Relaxed structures from a DFT study of AlI2 adsorbed on Mo(321)

They can include metastable forms and reference structures, such as a clean host or a free molecule. Learned potentials proposed many of the starting structures, and made any amorphous part.

A slab (AlI2Mo99), relaxed in rev-vdW-DF2 with the first 45 atoms held:
102
Lattice="13.6343 0 0 -5.9991 12.2436 0 0 0 25" pbc="T T F"
Mo 0 0 6
Mo 2.363 1.36 6
Mo 4.727 2.721 6
Mo 7.09 4.081 6
Mo 9.453 5.442 6
Mo -1.818 6.802 6
Mo 0.545 8.162 6
Mo 2.909 9.523 6
Mo 5.272 10.883 6
Mo 9.271 0.291 6.841
Mo 11.635 1.652 6.841
Mo 0.364 3.012 6.841
Mo 2.727 4.373 6.841
Mo 5.09 5.733 6.841
Mo 7.453 7.093 6.841
Mo -3.818 8.454 6.841
Mo -1.454 9.814 6.841
Mo 0.909 11.175 6.841
Mo 4.908 0.583 7.683
Mo 7.272 1.943 7.683
Mo 9.635 3.304 7.683
Mo -1.636 4.664 7.683
Mo 0.727 6.025 7.683
Mo 3.09 7.385 7.683
Mo 5.454 8.745 7.683
Mo 7.817 10.106 7.683
Mo -3.454 11.466 7.683
Mo 0.545 0.875 8.525
Mo 2.909 2.235 8.525
Mo 5.272 3.595 8.525
Mo 7.635 4.956 8.525
Mo 9.998 6.316 8.525
Mo -1.272 7.677 8.525
Mo 1.091 9.037 8.525
Mo 3.454 10.397 8.525
Mo 5.817 11.758 8.525
Mo 9.817 1.166 9.366
Mo 12.18 2.526 9.366
Mo 0.909 3.887 9.366
Mo 3.272 5.247 9.366
Mo 5.636 6.608 9.366
Mo 7.999 7.968 9.366
Mo -3.272 9.328 9.366
Mo -0.909 10.689 9.366
Mo 1.454 12.049 9.366
Mo 3.1 0.108 10.215
Mo 5.466 1.476 10.219
Mo 7.828 2.839 10.218
Mo 10.186 4.199 10.222
Mo -1.085 5.556 10.215
Mo 1.276 6.918 10.214
Mo 3.644 8.272 10.221
Mo 6.011 9.632 10.221
Mo -5.263 10.997 10.218
Mo 3.471 3.121 11.033
Mo 12.395 0.42 11.072
Mo 1.121 1.778 11.073
Mo 5.853 4.504 11.065
Mo 8.2 5.865 11.085
Mo -3.061 7.218 11.073
Mo -0.695 8.578 11.072
Mo 1.667 9.938 11.076
Mo 4.035 11.299 11.073
Mo 8.023 0.712 11.911
Mo 10.387 2.071 11.912
Mo -0.888 3.432 11.914
Mo 1.457 4.784 11.897
Mo 3.809 6.133 11.863
Mo 6.188 7.509 11.919
Mo 8.567 8.868 11.912
Mo -2.702 10.228 11.906
Mo -0.339 11.588 11.906
Mo 3.649 0.981 12.756
Mo 6.014 2.339 12.764
Mo 8.369 3.705 12.777
Mo 10.74 5.065 12.776
Mo -0.516 6.42 12.777
Mo 1.84 7.771 12.777
Mo 4.194 9.148 12.762
Mo 6.559 10.494 12.786
Mo -4.715 11.857 12.777
Mo 3.965 3.966 13.431
Mo 12.883 1.238 13.481
Mo 1.604 2.605 13.486
Mo 6.309 5.336 13.515
Mo 8.688 6.688 13.49
Mo -2.572 8.042 13.482
Mo -0.21 9.392 13.483
Mo 2.156 10.76 13.481
Mo 4.517 12.128 13.482
Mo 6.189 0.152 14.223
Mo 8.56 1.528 14.232
Mo 10.903 2.884 14.23
Mo -0.357 4.248 14.235
Mo -4.525 9.698 14.239
Mo -2.164 11.05 14.224
Mo 2.035 5.594 14.279
Mo 4.334 6.98 14.328
Mo 6.765 8.379 14.285
Al 4.459 4.749 15.836
I 5.346 8.172 16.656
I 5.011 3.982 18.162

A slab (AlI2Mo99), relaxed in rev-vdW-DF2 with the first 45 atoms held:
102
Lattice="13.6343 0 0 -5.9991 12.2436 0 0 0 25" pbc="T T F"
Mo 0 0 6
Mo 2.363 1.36 6
Mo 4.727 2.721 6
Mo 7.09 4.081 6
Mo 9.453 5.442 6
Mo -1.818 6.802 6
Mo 0.545 8.162 6
Mo 2.909 9.523 6
Mo 5.272 10.883 6
Mo 9.271 0.291 6.841
Mo 11.635 1.652 6.841
Mo 0.364 3.012 6.841
Mo 2.727 4.373 6.841
Mo 5.09 5.733 6.841
Mo 7.453 7.093 6.841
Mo -3.818 8.454 6.841
Mo -1.454 9.814 6.841
Mo 0.909 11.175 6.841
Mo 4.908 0.583 7.683
Mo 7.272 1.943 7.683
Mo 9.635 3.304 7.683
Mo -1.636 4.664 7.683
Mo 0.727 6.025 7.683
Mo 3.09 7.385 7.683
Mo 5.454 8.745 7.683
Mo 7.817 10.106 7.683
Mo -3.454 11.466 7.683
Mo 0.545 0.875 8.525
Mo 2.909 2.235 8.525
Mo 5.272 3.595 8.525
Mo 7.635 4.956 8.525
Mo 9.998 6.316 8.525
Mo -1.272 7.677 8.525
Mo 1.091 9.037 8.525
Mo 3.454 10.397 8.525
Mo 5.817 11.758 8.525
Mo 9.817 1.166 9.366
Mo 12.18 2.526 9.366
Mo 0.909 3.887 9.366
Mo 3.272 5.247 9.366
Mo 5.636 6.608 9.366
Mo 7.999 7.968 9.366
Mo -3.272 9.328 9.366
Mo -0.909 10.689 9.366
Mo 1.454 12.049 9.366
Mo 3.098 0.115 10.217
Mo 5.458 1.478 10.21
Mo 7.828 2.835 10.21
Mo 10.194 4.196 10.225
Mo -1.082 5.553 10.221
Mo 1.283 6.919 10.219
Mo 3.645 8.27 10.216
Mo 6.014 9.635 10.219
Mo -5.262 11.002 10.222
Mo 4.022 11.287 11.03
Mo 12.393 0.412 11.056
Mo 1.113 1.779 11.085
Mo 3.476 3.141 11.069
Mo 5.847 4.501 11.07
Mo 8.219 5.854 11.078
Mo -3.057 7.22 11.078
Mo -0.694 8.585 11.073
Mo 1.665 9.943 11.076
Mo 7.997 0.697 11.887
Mo 10.381 2.067 11.916
Mo -0.893 3.423 11.91
Mo 1.473 4.795 11.916
Mo 3.843 6.149 11.906
Mo 6.21 7.509 11.911
Mo 8.573 8.868 11.911
Mo -2.703 10.233 11.911
Mo -0.343 11.599 11.909
Mo 3.65 0.986 12.773
Mo 6.01 2.352 12.764
Mo 8.381 3.708 12.773
Mo 10.759 5.055 12.802
Mo -0.535 6.451 12.771
Mo 1.83 7.786 12.78
Mo 4.191 9.146 12.754
Mo 6.561 10.5 12.771
Mo -4.723 11.867 12.773
Mo 4.523 12.108 13.423
Mo 12.884 1.235 13.536
Mo 1.654 2.604 13.488
Mo 3.977 3.971 13.483
Mo 6.337 5.311 13.488
Mo 8.705 6.669 13.489
Mo -2.566 8.047 13.493
Mo -0.205 9.416 13.482
Mo 2.158 10.784 13.497
Mo 6.178 0.179 14.239
Mo -0.316 4.272 14.222
Mo 2.003 5.619 14.24
Mo 4.372 6.97 14.221
Mo 6.734 8.317 14.224
Mo -4.53 9.685 14.227
Mo -2.189 11.048 14.228
Mo 8.484 1.559 14.263
Mo 10.821 2.833 14.312
Al 10.323 0.463 15.935
I -0.728 2.426 16.306
I 4.653 11.75 18.24

A slab (AlI2Mo99), relaxed in rev-vdW-DF2 with the first 45 atoms held:
102
Lattice="13.6343 0 0 -5.9991 12.2436 0 0 0 25" pbc="T T F"
Mo 0 0 6
Mo 2.363 1.36 6
Mo 4.727 2.721 6
Mo 7.09 4.081 6
Mo 9.453 5.442 6
Mo -1.818 6.802 6
Mo 0.545 8.162 6
Mo 2.909 9.523 6
Mo 5.272 10.883 6
Mo 9.271 0.291 6.841
Mo 11.635 1.652 6.841
Mo 0.364 3.012 6.841
Mo 2.727 4.373 6.841
Mo 5.09 5.733 6.841
Mo 7.453 7.093 6.841
Mo -3.818 8.454 6.841
Mo -1.454 9.814 6.841
Mo 0.909 11.175 6.841
Mo 4.908 0.583 7.683
Mo 7.272 1.943 7.683
Mo 9.635 3.304 7.683
Mo -1.636 4.664 7.683
Mo 0.727 6.025 7.683
Mo 3.09 7.385 7.683
Mo 5.454 8.745 7.683
Mo 7.817 10.106 7.683
Mo -3.454 11.466 7.683
Mo 0.545 0.875 8.525
Mo 2.909 2.235 8.525
Mo 5.272 3.595 8.525
Mo 7.635 4.956 8.525
Mo 9.998 6.316 8.525
Mo -1.272 7.677 8.525
Mo 1.091 9.037 8.525
Mo 3.454 10.397 8.525
Mo 5.817 11.758 8.525
Mo 9.817 1.166 9.366
Mo 12.18 2.526 9.366
Mo 0.909 3.887 9.366
Mo 3.272 5.247 9.366
Mo 5.636 6.608 9.366
Mo 7.999 7.968 9.366
Mo -3.272 9.328 9.366
Mo -0.909 10.689 9.366
Mo 1.454 12.049 9.366
Mo 3.098 0.111 10.2
Mo 5.466 1.476 10.222
Mo 7.817 2.832 10.229
Mo 10.182 4.194 10.214
Mo -1.081 5.553 10.217
Mo 1.281 6.914 10.22
Mo 3.641 8.279 10.214
Mo 6.007 9.634 10.216
Mo -5.268 11.001 10.216
Mo 12.388 0.413 11.065
Mo 1.112 1.786 11.069
Mo 3.486 3.15 11.062
Mo 5.848 4.502 11.076
Mo 8.212 5.855 11.068
Mo -3.057 7.212 11.065
Mo -0.697 8.585 11.075
Mo 1.664 9.946 11.072
Mo 4.027 11.306 11.071
Mo 8.017 0.711 11.918
Mo 10.383 2.069 11.907
Mo -0.904 3.403 11.866
Mo 1.457 4.787 11.933
Mo 3.834 6.174 11.896
Mo 6.204 7.509 11.91
Mo 8.564 8.861 11.904
Mo -2.732 10.206 11.864
Mo -0.344 11.582 11.92
Mo 3.622 0.934 12.69
Mo 6.018 2.343 12.845
Mo 8.377 3.698 12.791
Mo 10.762 5.053 12.767
Mo -0.535 6.403 12.766
Mo 1.828 7.778 12.786
Mo 4.189 9.142 12.776
Mo 6.552 10.498 12.771
Mo -4.725 11.844 12.756
Mo 12.895 1.252 13.466
Mo 1.606 2.595 13.515
Mo 3.975 4.029 13.498
Mo 6.355 5.335 13.485
Mo 8.707 6.673 13.476
Mo -2.572 8.051 13.469
Mo -0.24 9.419 13.48
Mo 2.168 10.755 13.481
Mo 4.507 12.123 13.479
Mo 10.94 2.897 14.237
Mo 4.362 6.982 14.24
Mo 6.74 8.332 14.228
Mo -4.522 9.694 14.228
Mo 6.249 0.177 14.289
Mo 8.563 1.51 14.257
Mo -0.412 4.229 14.304
Mo 2.05 5.659 14.288
Mo -2.226 11.065 14.283
Al 4.121 1.95 15.021
I 0.686 5.138 16.679
I -1.182 12.108 16.786

A slab (AlI2Mo99), relaxed in rev-vdW-DF2 with the first 45 atoms held:
102
Lattice="13.6343 0 0 -5.9991 12.2436 0 0 0 25" pbc="T T F"
Mo 0 0 6
Mo 2.363 1.36 6
Mo 4.727 2.721 6
Mo 7.09 4.081 6
Mo 9.453 5.442 6
Mo -1.818 6.802 6
Mo 0.545 8.162 6
Mo 2.909 9.523 6
Mo 5.272 10.883 6
Mo 9.271 0.291 6.841
Mo 11.635 1.652 6.841
Mo 0.364 3.012 6.841
Mo 2.727 4.373 6.841
Mo 5.09 5.733 6.841
Mo 7.453 7.093 6.841
Mo -3.818 8.454 6.841
Mo -1.454 9.814 6.841
Mo 0.909 11.175 6.841
Mo 4.908 0.583 7.683
Mo 7.272 1.943 7.683
Mo 9.635 3.304 7.683
Mo -1.636 4.664 7.683
Mo 0.727 6.025 7.683
Mo 3.09 7.385 7.683
Mo 5.454 8.745 7.683
Mo 7.817 10.106 7.683
Mo -3.454 11.466 7.683
Mo 0.545 0.875 8.525
Mo 2.909 2.235 8.525
Mo 5.272 3.595 8.525
Mo 7.635 4.956 8.525
Mo 9.998 6.316 8.525
Mo -1.272 7.677 8.525
Mo 1.091 9.037 8.525
Mo 3.454 10.397 8.525
Mo 5.817 11.758 8.525
Mo 9.817 1.166 9.366
Mo 12.18 2.526 9.366
Mo 0.909 3.887 9.366
Mo 3.272 5.247 9.366
Mo 5.636 6.608 9.366
Mo 7.999 7.968 9.366
Mo -3.272 9.328 9.366
Mo -0.909 10.689 9.366
Mo 1.454 12.049 9.366
Mo 3.099 0.112 10.22
Mo 5.459 1.477 10.214
Mo 7.825 2.832 10.216
Mo 10.184 4.199 10.216
Mo -1.083 5.553 10.201
Mo 1.285 6.918 10.222
Mo 3.636 8.274 10.229
Mo 6.002 9.635 10.213
Mo -5.262 10.995 10.218
Mo 12.395 0.41 11.065
Mo 1.121 1.784 11.076
Mo 3.482 3.144 11.072
Mo 5.845 4.504 11.071
Mo 8.207 5.854 11.066
Mo -3.069 7.227 11.069
Mo -0.695 8.591 11.062
Mo 1.667 9.943 11.076
Mo 4.031 11.297 11.068
Mo 8.022 0.707 11.91
Mo 10.381 2.059 11.904
Mo -0.914 3.404 11.864
Mo 1.474 4.781 11.921
Mo 3.836 6.153 11.918
Mo 6.202 7.511 11.907
Mo 8.55 8.845 11.866
Mo -2.724 10.229 11.934
Mo -0.347 11.615 11.897
Mo -0.56 6.375 12.691
Mo 3.646 0.976 12.786
Mo 6.007 2.34 12.776
Mo 8.37 3.696 12.771
Mo 10.728 5.042 12.756
Mo 1.838 7.786 12.843
Mo 4.196 9.14 12.791
Mo 6.581 10.495 12.767
Mo -4.716 11.845 12.766
Mo 12.88 1.248 13.469
Mo 1.578 2.618 13.481
Mo 3.985 3.953 13.481
Mo 6.324 5.321 13.479
Mo 8.714 6.694 13.466
Mo -2.575 8.038 13.515
Mo -0.206 9.47 13.498
Mo 2.174 10.777 13.485
Mo 4.526 12.114 13.476
Mo 6.18 0.18 14.24
Mo 8.557 1.53 14.228
Mo 10.931 2.892 14.228
Mo 6.759 8.339 14.237
Mo -0.409 4.259 14.284
Mo 2.068 5.619 14.29
Mo 4.381 6.952 14.256
Mo -4.593 9.671 14.304
Mo -2.131 11.101 14.288
Al -0.058 7.392 15.022
I -3.494 10.577 16.679
I 0.634 5.301 16.785

A slab (AlI2Mo99), relaxed in rev-vdW-DF2 with the first 45 atoms held:
102
Lattice="13.6343 0 0 -5.9991 12.2436 0 0 0 25" pbc="T T F"
Mo 0 0 6
Mo 2.363 1.36 6
Mo 4.727 2.721 6
Mo 7.09 4.081 6
Mo 9.453 5.442 6
Mo -1.818 6.802 6
Mo 0.545 8.162 6
Mo 2.909 9.523 6
Mo 5.272 10.883 6
Mo 9.271 0.291 6.841
Mo 11.635 1.652 6.841
Mo 0.364 3.012 6.841
Mo 2.727 4.373 6.841
Mo 5.09 5.733 6.841
Mo 7.453 7.093 6.841
Mo -3.818 8.454 6.841
Mo -1.454 9.814 6.841
Mo 0.909 11.175 6.841
Mo 4.908 0.583 7.683
Mo 7.272 1.943 7.683
Mo 9.635 3.304 7.683
Mo -1.636 4.664 7.683
Mo 0.727 6.025 7.683
Mo 3.09 7.385 7.683
Mo 5.454 8.745 7.683
Mo 7.817 10.106 7.683
Mo -3.454 11.466 7.683
Mo 0.545 0.875 8.525
Mo 2.909 2.235 8.525
Mo 5.272 3.595 8.525
Mo 7.635 4.956 8.525
Mo 9.998 6.316 8.525
Mo -1.272 7.677 8.525
Mo 1.091 9.037 8.525
Mo 3.454 10.397 8.525
Mo 5.817 11.758 8.525
Mo 9.817 1.166 9.366
Mo 12.18 2.526 9.366
Mo 0.909 3.887 9.366
Mo 3.272 5.247 9.366
Mo 5.636 6.608 9.366
Mo 7.999 7.968 9.366
Mo -3.272 9.328 9.366
Mo -0.909 10.689 9.366
Mo 1.454 12.049 9.366
Mo 3.101 0.115 10.214
Mo 5.463 1.478 10.213
Mo 7.83 2.836 10.219
Mo 10.182 4.199 10.211
Mo -1.083 5.549 10.201
Mo 1.285 6.916 10.222
Mo 3.636 8.268 10.213
Mo 6.004 9.628 10.213
Mo -5.261 10.995 10.216
Mo 12.396 0.415 11.061
Mo 1.122 1.78 11.072
Mo 3.486 3.14 11.071
Mo 5.845 4.507 11.075
Mo 8.207 5.862 11.073
Mo -3.064 7.223 11.067
Mo -0.695 8.585 11.055
Mo 1.665 9.949 11.079
Mo 4.03 11.304 11.073
Mo 8.025 0.708 11.923
Mo 10.386 2.058 11.916
Mo -0.913 3.403 11.87
Mo 1.473 4.77 11.917
Mo 3.831 6.147 11.906
Mo 6.205 7.512 11.924
Mo 8.586 8.86 11.913
Mo -2.703 10.236 11.917
Mo -0.33 11.615 11.897
Mo -0.565 6.372 12.697
Mo 4.193 9.145 12.738
Mo 3.653 0.982 12.774
Mo 6.005 2.353 12.771
Mo 8.371 3.701 12.777
Mo 10.728 5.036 12.758
Mo 1.82 7.766 12.807
Mo 6.594 10.513 12.751
Mo -4.704 11.875 12.774
Mo 12.894 1.26 13.473
Mo 1.591 2.62 13.478
Mo 3.993 3.977 13.485
Mo 6.314 5.339 13.496
Mo 8.717 6.689 13.484
Mo -2.559 8.027 13.535
Mo -0.192 9.456 13.495
Mo 4.544 12.127 13.48
Mo 2.148 10.77 13.552
Mo 6.179 0.187 14.229
Mo 8.542 1.544 14.232
Mo 10.931 2.902 14.242
Mo 6.742 8.357 14.233
Mo -4.532 9.683 14.237
Mo -2.184 11.049 14.237
Mo -0.42 4.267 14.286
Mo 2.074 5.622 14.295
Mo 4.33 6.934 14.298
Al -0.059 7.391 15.026
I 4.017 9.614 15.585
I 0.642 5.309 16.792
